Relaxed crystal structures

Ba2PbTeO6 (R-3), relaxed in r2SCAN+rVV10:
{"group": "R-3", "cell": {"a": 6.16, "c": 14.646}, "sites": [["Pb", "3a", 0, 0, 0], ["Te", "3b", 0, 0, 0.5], ["Ba", "6c", 0, 0, 0.2521], ["O", "18f", 0.2492, 0.3778, 0.0903]]}

BaZrB2S6 (R-3), relaxed in r2SCAN+rVV10:
{"group": "R-3", "cell": {"a": 6.254, "c": 21.132}, "sites": [["Ba", "3a", 0, 0, 0], ["Zr", "3b", 0, 0, 0.5], ["B", "6c", 0, 0, 0.2338], ["S", "18f", 0.0232, 0.403, 0.9061]]}

BaHg(CO3)2 (R-3), relaxed in r2SCAN+rVV10:
{"group": "R-3", "cell": {"a": 5.218, "c": 18.114}, "sites": [["Ba", "3a", 0, 0, 0], ["Hg", "3b", 0, 0, 0.5], ["C", "6c", 0, 0, 0.2423], ["O", "18f", 0.0701, 0.4409, 0.9108]]}

Ba2LaBiO6 (R-3), relaxed in r2SCAN+rVV10:
{"group": "R-3", "cell": {"a": 6.244, "c": 14.984}, "sites": [["La", "3a", 0, 0, 0], ["Bi", "3b", 0, 0, 0.5], ["Ba", "6c", 0, 0, 0.253], ["O", "18f", 0.2442, 0.3568, 0.0862]]}
